Relaxed point defects in Ti5Si4 (P41212)

Each is one defect in a periodic cell, named by the atoms that it adds and removes. Nearby atoms may have rearranged, and its site needn't be the most stable one. Unless it was free, the lattice is the bulk crystal's, which may come from another functional.

One interstitial O atom (OSi32Ti40), relaxed in r2SCAN with the lattice free:
73
Lattice="-6.6611 -6.654 -0.0064 -6.719 6.7119 0.0051 -0.0301 6.6724 -12.2134" pbc="T T T"
Ti -3.394 5.635 -11.834
Ti -10.09 5.679 -11.832
Si -5.371 3.664 -11.459
Si -5.381 10.324 -11.459
Si -8.066 0.987 -11.291
Si -8.096 7.651 -11.273
O -8.584 10.954 -11.337
Ti -6.812 12.307 -10.774
Ti -6.697 5.695 -10.743
Ti -3.417 9.024 -10.656
Ti -10.03 9.179 -10.683
Si -8.696 4.326 -10.111
Si -11.424 7.041 -9.963
Si -4.741 7.009 -9.928
Si -2.191 4.535 -9.695
Ti -6.676 2.346 -9.564
Ti -6.659 8.934 -9.498
Ti -11.214 4.528 -9.184
Ti -4.604 4.505 -9.129
Ti -9.044 6.719 -8.785
Ti -2.391 6.812 -8.725
Si -0.286 4.625 -8.357
Si -7.056 4.716 -8.391
Si -4.313 1.984 -8.26
Si -4.342 8.678 -8.219
Ti -9.057 3.401 -7.672
Ti -5.682 -0.007 -7.611
Ti -2.372 3.344 -7.591
Ti -5.721 6.679 -7.59
Si -7.616 1.424 -7.055
Si -7.671 8.071 -7.033
Si -10.366 5.384 -6.904
Si -3.684 5.365 -6.872
Ti -12.349 3.394 -6.485
Ti -5.672 3.382 -6.517
Ti -7.828 -1.118 -6.118
Ti -7.861 5.565 -6.113
Ti -3.33 1.035 -5.745
Ti -10.008 1.074 -5.727
Si -1.329 3.032 -5.31
Si -8.029 3.065 -5.344
Si -5.3 -0.939 -5.186
Si -5.333 5.746 -5.163
Ti -6.708 1.011 -4.658
Ti -3.325 4.346 -4.554
Ti -10.02 4.372 -4.581
Ti -6.74 7.701 -4.62
Si -11.41 2.428 -4.005
Si -4.708 2.392 -4.024
Si -8.729 6.419 -3.855
Si -8.689 -0.273 -3.838
Ti -6.686 -2.279 -3.45
Ti -6.717 4.384 -3.452
Ti -8.887 2.224 -3.069
Ti -2.205 2.195 -3.055
Ti -4.367 0.024 -2.68
Ti -11.057 0.064 -2.676
Si -6.355 -4.646 -2.302
Si -6.351 1.971 -2.346
Si -9.104 4.748 -2.196
Si -9.067 -1.942 -2.13
Ti -4.334 -3.35 -1.59
Ti -4.355 3.317 -1.582
Ti -0.995 0.041 -1.53
Ti -7.698 0.053 -1.492
Si -5.743 -1.358 -0.963
Si -5.755 5.325 -0.974
Si -3.043 1.34 -0.78
Si -9.741 1.369 -0.786
Ti -7.651 3.301 -0.554
Ti -7.705 -3.335 -0.405
Ti -12.245 1.193 -0.015
Ti -5.551 1.164 -0.014

One interstitial He atom (HeSi32Ti40), relaxed in r2SCAN with the lattice free:
73
Lattice="-6.6898 -6.6917 -0.0115 -6.6852 6.6871 0.0005 -0.0078 6.6785 -12.1971" pbc="T T T"
Ti -5.558 1.152 -12.185
Ti -5.563 7.833 -12.197
Ti -10.07 5.642 -11.82
Ti -3.375 5.644 -11.795
Si -5.371 3.645 -11.423
Si -5.384 10.317 -11.369
Si -8.084 0.933 -11.261
Si -8.076 7.636 -11.247
Ti -6.68 5.682 -10.708
Ti -6.674 12.379 -10.655
Ti -10.075 9.029 -10.618
Ti -3.386 9.027 -10.634
Si -8.682 4.292 -10.089
Si -1.984 4.286 -10.074
Si -11.374 6.982 -9.907
Si -4.696 6.986 -9.93
Ti -6.693 2.3 -9.548
Ti -6.697 8.988 -9.518
Ti -4.51 4.48 -9.157
Ti -11.197 4.479 -9.133
Ti -2.328 6.67 -8.76
Ti -9.017 6.662 -8.741
Si -7.013 4.657 -8.382
Si -0.328 4.669 -8.348
Si -4.324 1.964 -8.201
Si -4.313 8.643 -8.204
Ti -9.059 3.358 -7.672
Ti -5.713 -0.038 -7.583
Ti -2.368 3.358 -7.644
Ti -5.719 6.648 -7.623
Si -7.667 1.359 -7.042
Si -7.651 8.054 -7.029
Si -10.362 5.339 -6.867
Si -3.657 5.357 -6.909
Ti -12.36 3.344 -6.495
Ti -5.674 3.353 -6.469
Ti -7.863 -1.156 -6.092
Ti -7.87 5.527 -6.105
Ti -10.043 1.012 -5.715
Ti -3.339 1.014 -5.718
Si -8.074 3.015 -5.349
Si -1.336 3.022 -5.316
Si -5.359 5.74 -5.289
Si -5.342 -0.959 -5.161
Ti -6.746 0.993 -4.606
Ti -3.311 4.334 -4.59
Ti -6.721 7.663 -4.585
Ti -10.031 4.345 -4.531
Si -4.714 2.338 -3.997
Si -11.423 2.39 -3.987
Si -8.732 -0.317 -3.81
Si -8.72 6.38 -3.819
Ti -6.815 4.354 -3.509
Ti -6.717 -2.312 -3.438
Ti -8.906 2.196 -3.046
Ti -2.22 2.201 -3.041
He -4.855 4.834 -3.039
Ti -4.399 0.008 -2.655
Ti -11.063 0.105 -2.584
Si -6.403 -4.676 -2.274
Si -6.394 2.023 -2.283
Si -9.047 -1.995 -2.096
Si -9.099 4.714 -2.106
Ti -4.368 -3.365 -1.561
Ti -7.702 0.037 -1.487
Ti -0.996 0.016 -1.497
Ti -4.353 3.292 -1.491
Si -5.751 -1.368 -0.932
Si -3.041 1.317 -0.766
Si -5.759 5.341 -0.791
Si -9.724 1.364 -0.744
Ti -7.724 -3.372 -0.375
Ti -7.722 3.334 -0.378

One interstitial F atom (FSi32Ti40), relaxed in r2SCAN with the lattice free:
73
Lattice="-6.6828 -6.6828 0 -6.7012 6.7012 0.0307 0.0188 6.664 -12.2235" pbc="T T T"
Ti -10.005 5.658 -11.808
Ti -3.466 5.669 -11.71
Si -5.364 10.336 -11.459
Si -5.325 3.634 -11.441
Si -8.043 7.624 -11.275
Si -8.005 1.07 -11.221
Ti -6.656 5.661 -10.721
Ti -6.715 12.345 -10.733
Ti -10.041 9.028 -10.638
Ti -3.387 9.039 -10.645
Si -8.657 4.3 -10.08
Si -2.017 4.253 -9.877
Si -11.377 6.997 -9.92
Si -4.721 7.016 -9.893
Ti -6.696 9.03 -9.551
Ti -6.629 2.347 -9.519
Ti -11.19 4.495 -9.163
Ti -4.506 4.496 -9.14
Ti -8.995 6.686 -8.759
Ti -2.322 6.672 -8.766
Si -6.996 4.696 -8.372
Si -0.28 4.663 -8.354
Si -4.27 1.96 -8.227
Si -4.31 8.672 -8.206
Ti -9.033 3.38 -7.66
Ti -5.681 -0.023 -7.61
Ti -2.351 3.371 -7.579
Ti -5.69 6.671 -7.562
Si -7.632 1.376 -7.055
Si -7.64 8.072 -7.015
Si -10.338 5.37 -6.898
Si -3.646 5.365 -6.857
Ti -12.342 3.365 -6.468
Ti -5.636 3.357 -6.501
Ti -7.817 -1.149 -6.096
Ti -7.828 5.545 -6.104
Ti -10.005 1.043 -5.698
Ti -3.314 1.02 -5.731
Si -7.997 3.033 -5.343
Si -1.31 3.024 -5.302
Si -5.29 -0.96 -5.185
Si -5.303 5.73 -5.145
Ti -6.691 0.989 -4.638
Ti -9.991 4.328 -4.62
Ti -6.703 7.681 -4.589
Ti -3.3 4.329 -4.539
Si -11.402 2.409 -3.972
Si -4.69 2.369 -3.993
Si -8.666 -0.317 -3.828
Si -8.699 6.399 -3.845
Ti -6.676 -2.316 -3.44
Ti -6.69 4.357 -3.434
Ti -8.866 2.173 -3.059
Ti -2.184 2.172 -3.036
Ti -11.015 0.05 -2.681
Ti -4.332 -0.017 -2.649
Si -6.365 -4.698 -2.28
Si -6.346 1.959 -2.307
Si -9.109 4.662 -2.323
Si -9.062 -1.977 -2.119
Ti -4.334 -3.362 -1.561
Ti -4.323 3.292 -1.554
Ti -7.701 0.023 -1.478
Ti -1.017 -0.036 -1.466
Si -5.609 5.357 -0.978
Si -5.738 -1.363 -0.924
Si -9.728 1.355 -0.758
Si -3.026 1.316 -0.741
Ti -7.693 3.213 -0.489
Ti -7.704 -3.326 -0.392
Ti -12.244 1.156 0.027
Ti -5.548 1.15 0.012
F -8.212 5.187 0.027

One interstitial B atom (BSi32Ti40), relaxed in r2SCAN with the lattice free:
73
Lattice="-6.6652 -6.725 0.0197 -6.6908 6.7505 -0.0347 -0.001 -6.6879 -12.1174" pbc="T T T"
Ti -12.204 -5.546 -12.125
Ti -10.04 -7.714 -11.74
Ti -3.358 -7.738 -11.73
Si -5.364 -3.018 -11.377
Si -5.336 -9.767 -11.336
Si -8.041 -5.74 -11.23
Si -1.385 -5.748 -11.184
Ti -6.647 -7.7 -10.653
Ti -6.673 -0.962 -10.677
Ti -10.043 -4.34 -10.592
Ti -3.382 -4.336 -10.596
Si -8.645 -9.098 -10.051
Si -8.662 -2.364 -10.052
Si -11.351 -6.382 -9.859
Si -4.68 -6.386 -9.872
Ti -6.655 -11.092 -9.475
Ti -6.68 -4.359 -9.505
Ti -4.478 -8.907 -9.082
Ti -4.502 -2.17 -9.116
Ti -8.979 -6.711 -8.726
Ti -2.324 -6.724 -8.716
Si -6.985 -8.701 -8.333
Si -6.996 -1.973 -8.342
Si -10.977 -4.698 -8.168
Si -4.311 -4.708 -8.177
Ti -2.366 -3.289 -7.654
Ti -9.029 -3.292 -7.629
Ti -5.676 -6.722 -7.537
Ti -5.698 0.028 -7.541
Si -7.663 1.456 -7.1
Si -7.635 -5.308 -7.02
Si -10.314 -1.285 -6.854
Si -3.653 -1.295 -6.861
Ti -12.338 -3.256 -6.487
Ti -5.647 -3.301 -6.452
Ti -7.828 -7.824 -6.064
Ti -7.799 -1.103 -6.033
Ti -10.015 -5.656 -5.681
Ti -3.311 -5.626 -5.717
Si -8.022 -3.658 -5.314
Si -1.386 -3.566 -5.332
Si -5.283 -7.651 -5.109
Si -5.357 -0.926 -5.136
Ti -6.701 1.246 -4.725
Ti -6.722 -5.721 -4.594
Ti -9.969 -2.304 -4.526
Ti -3.374 -2.33 -4.518
Si -4.692 -4.361 -3.966
Si -4.686 2.474 -3.983
Si -8.727 -0.187 -3.879
Si -2.052 -0.293 -3.801
B -6.719 -0.552 -3.704
Ti -6.728 4.454 -3.472
Ti -6.627 -2.6 -3.362
Ti -8.886 2.288 -3.076
Ti -8.863 -4.509 -3.027
Ti -11.022 0.016 -2.657
Ti -4.516 0.024 -2.72
Si -6.387 2.119 -2.303
Si -6.342 -4.825 -2.235
Si -9.052 -1.97 -2.092
Si -2.422 -1.982 -2.102
Ti -7.611 0.046 -1.603
Ti -4.321 3.344 -1.562
Ti -4.336 -3.439 -1.541
Ti -1.013 -0.023 -1.468
Si -12.401 -1.383 -0.954
Si -5.717 -1.426 -0.911
Si -9.691 1.342 -0.806
Si -3.051 1.311 -0.801
Ti -7.687 -3.413 -0.416
Ti -7.736 3.364 -0.416
Ti -5.542 1.145 -0.046

One interstitial N atom (NSi32Ti40), relaxed in r2SCAN with the lattice free:
73
Lattice="-6.6501 -6.655 -0.0102 -6.7111 6.716 -0.0134 6.659 -0.0275 -12.2211" pbc="T T T"
Ti 1.132 1.129 -12.21
Ti -5.55 1.155 -12.233
Ti -3.347 -1.049 -11.858
Ti 3.322 -1.065 -11.802
Si 1.329 -3.049 -11.459
Si 1.313 3.633 -11.417
Si -1.377 -5.773 -11.281
Si -1.375 0.939 -11.292
Ti -3.362 2.364 -10.766
Ti 0.022 -1.009 -10.732
Ti 3.299 2.327 -10.654
Ti -0.014 5.662 -10.721
Si -1.98 -2.378 -10.099
Si -1.997 4.288 -10.059
Si -4.641 0.27 -9.995
Si 1.985 0.326 -9.933
Ti -0.112 -4.334 -9.615
Ti -0.022 2.313 -9.538
Ti 2.193 -2.124 -9.203
Ti -4.476 -2.171 -9.144
Ti -2.252 -0.058 -8.814
Ti 4.356 -0.053 -8.755
Si -4.538 2.168 -8.66
Si -0.3 -1.998 -8.39
Si -0.338 4.697 -8.352
Si 2.377 1.962 -8.214
Ti -2.317 -3.32 -7.665
Ti 1.019 -0.038 -7.578
Ti -2.515 3.249 -7.619
Ti -5.559 0.128 -7.531
Si -7.642 1.384 -7.049
Si -0.929 1.359 -7.045
N -4.2 1.838 -7.002
Si -3.61 -1.356 -6.858
Si -3.661 5.349 -6.877
Ti -5.617 -3.299 -6.499
Ti -5.586 3.313 -6.505
Ti -1.118 -1.158 -6.097
Ti -7.806 -1.118 -6.096
Ti -3.276 -5.661 -5.71
Ti -3.279 0.983 -5.569
Si -1.293 -3.66 -5.33
Si -1.327 3.032 -5.317
Si 1.397 -0.971 -5.145
Si -5.282 -0.947 -5.132
Ti -6.706 1.013 -4.586
Ti -0.01 0.989 -4.614
Ti -3.274 -2.352 -4.528
Ti -3.323 4.342 -4.527
Si -4.669 -4.299 -3.984
Si -4.704 2.397 -3.894
Si -1.939 -0.351 -3.769
Si -8.674 -0.291 -3.822
Ti -6.676 -2.306 -3.441
Ti -6.693 4.375 -3.432
Ti -8.863 2.217 -3.065
Ti -2.179 2.185 -3.027
Ti -11.044 0.034 -2.676
Ti -4.347 0.01 -2.646
Si -6.336 -4.674 -2.278
Si -6.378 2.021 -2.25
Si -9.041 -1.954 -2.115
Si -2.348 -2 -2.085
Ti -4.304 -3.379 -1.551
Ti -7.659 0.034 -1.487
Ti -0.976 0.003 -1.452
Ti -4.332 3.313 -1.516
Si -5.705 -1.37 -0.941
Si -5.738 5.31 -0.926
Si -9.703 1.339 -0.812
Si -3.03 1.32 -0.757
Ti -7.691 -3.352 -0.387
Ti -7.707 3.343 -0.367
